Relaxed structures: Fm-3m ThN(100) on Fm-3m CaSe(100)

5 cells of ThN(100) on 4 of CaSe(100), with [031] along [011]; the film is strained by +2.6% and +2.6% in the plane and −1.5% along its normal. The learned potential PET-MAD placed the film on the substrate, for up to three pairs of terminations. DFT then relaxed up to 6 Å on each side of the interface, with the rest of the substrate held and the rest of the film rigid, and the same atoms of each slab alone.

The interface (28 Ca, 25 N, 28 Se and 25 Th atoms), relaxed in r2SCAN+rVV10:
106
Lattice="8.3727 0 0 0 8.3727 0 0 0 44.8" pbc="T T F"
Se 2.094 2.092 6.945
Se 6.28 2.092 6.945
Se 2.094 6.279 6.945
Se 6.28 6.279 6.945
Ca 0.001 4.185 7.057
Ca 4.187 4.185 7.057
Ca 0.001 8.372 7.057
Ca 4.187 8.372 7.057
Ca 2.094 2.093 9.91
Ca 6.28 2.093 9.91
Ca 2.094 6.279 9.91
Ca 6.28 6.279 9.91
Se 4.185 -0.001 9.952
Se 8.371 -0.001 9.952
Se 4.185 4.186 9.952
Se 8.371 4.186 9.952
Ca 0 0 12.889
Ca 4.186 0 12.889
Se 2.093 2.093 12.889
Se 6.279 2.093 12.889
Ca 0 4.186 12.889
Ca 4.186 4.186 12.889
Se 2.093 6.279 12.889
Se 6.279 6.279 12.889
Se 0 0 15.849
Se 4.186 0 15.849
Ca 2.093 2.093 15.849
Ca 6.279 2.093 15.849
Se 0 4.186 15.849
Se 4.186 4.186 15.849
Ca 2.093 6.279 15.849
Ca 6.279 6.279 15.849
Ca 0 0 18.81
Ca 4.186 0 18.81
Se 2.093 2.093 18.81
Se 6.279 2.093 18.81
Ca 0 4.186 18.81
Ca 4.186 4.186 18.81
Se 2.093 6.279 18.81
Se 6.279 6.279 18.81
Se 0.005 0.008 21.741
Se 4.186 0.004 21.694
Ca 2.078 2.138 21.784
Ca 6.315 2.117 21.77
Se 4.193 4.19 21.752
Se 8.371 4.19 21.823
Ca 2.061 6.258 21.777
Ca 6.302 6.251 21.759
Ca 4.175 8.332 24.455
Ca 8.367 0.03 24.598
Ca 4.245 4.136 24.628
Se 6.22 6.268 24.745
Se 6.316 2.031 24.791
Se 2.171 2.144 24.809
Se 2.062 6.346 24.781
Ca 0.009 4.278 25.046
N 8.356 4.44 27.576
Th 7.444 2.047 27.907
Th 2.463 3.603 27.925
Th 5.899 5.494 27.886
Th 0.981 6.998 27.922
Th 4.189 0.423 27.987
N 4.907 2.891 27.975
N 3.462 6.391 28.044
N 6.595 7.966 28.02
N 1.778 1.082 28.07
N 4.193 0.355 30.33
N 7.536 2.02 30.349
N 2.558 3.709 30.349
N 5.847 5.415 30.336
Th 5.052 2.931 30.448
Th 0.006 4.545 30.382
N 0.864 7.103 30.354
Th 1.639 1.216 30.471
Th 3.351 6.191 30.459
Th 6.755 7.892 30.452
Th 4.2 0.368 32.952
N 1.688 1.205 32.952
Th 7.549 2.043 32.952
N 5.037 2.88 32.952
Th 2.526 3.717 32.952
N 0.014 4.554 32.952
Th 5.875 5.392 32.952
N 3.363 6.229 32.952
Th 0.851 7.066 32.952
N 6.712 7.904 32.952
Th 1.691 1.2 35.416
Th 5.04 2.874 35.416
Th 0.016 4.549 35.416
Th 3.365 6.223 35.416
Th 6.715 7.898 35.416
N 4.206 0.374 35.558
N 7.556 2.048 35.558
N 2.532 3.723 35.558
N 5.881 5.397 35.558
N 0.857 7.072 35.558
N 1.714 1.31 37.826
N 5.063 2.985 37.826
N 0.04 4.66 37.826
N 3.389 6.334 37.826
N 6.738 8.009 37.826
Th 4.204 0.341 37.887
Th 7.553 2.015 37.887
Th 2.53 3.689 37.887
Th 5.879 5.364 37.887
Th 0.855 7.039 37.887

The strained slab of Fm-3m ThN(100) alone (25 N and 25 Th atoms), relaxed in r2SCAN+rVV10:
50
Lattice="8.3727 0 0 0 8.3727 0 0 0 23.04" pbc="T T F"
Th 4.244 0.162 6.495
N 1.762 1.003 6.513
Th 7.576 1.862 6.502
N 5.183 2.624 6.516
Th 2.523 3.54 6.522
N 0.086 4.313 6.452
Th 5.931 5.204 6.521
N 3.367 6.087 6.473
Th 0.923 6.856 6.523
N 6.669 7.708 6.506
N 4.243 0.183 8.852
N 7.582 1.844 8.864
N 2.57 3.513 8.886
N 5.912 5.2 8.883
N 0.894 6.89 8.89
Th 1.726 1.013 9.031
Th 5.072 2.696 9.028
Th 0.057 4.366 9.023
Th 3.404 6.024 9.024
Th 6.762 7.699 9.029
Th 4.241 0.172 11.52
N 1.729 1.01 11.52
Th 7.59 1.847 11.52
N 5.079 2.684 11.52
Th 2.567 3.521 11.52
N 0.055 4.359 11.52
Th 5.916 5.196 11.52
N 3.404 6.033 11.52
Th 0.892 6.87 11.52
N 6.753 7.708 11.52
Th 1.732 1.004 13.984
Th 5.081 2.678 13.984
Th 0.057 4.353 13.984
Th 3.406 6.027 13.984
Th 6.756 7.702 13.984
N 4.247 0.178 14.126
N 7.596 1.853 14.126
N 2.573 3.527 14.126
N 5.922 5.202 14.126
N 0.898 6.876 14.126
N 1.755 1.115 16.395
N 5.104 2.789 16.395
N 0.081 4.464 16.395
N 3.43 6.138 16.395
N 6.779 7.813 16.395
Th 4.245 0.145 16.455
Th 7.594 1.819 16.455
Th 2.571 3.494 16.455
Th 5.92 5.168 16.455
Th 0.896 6.843 16.455
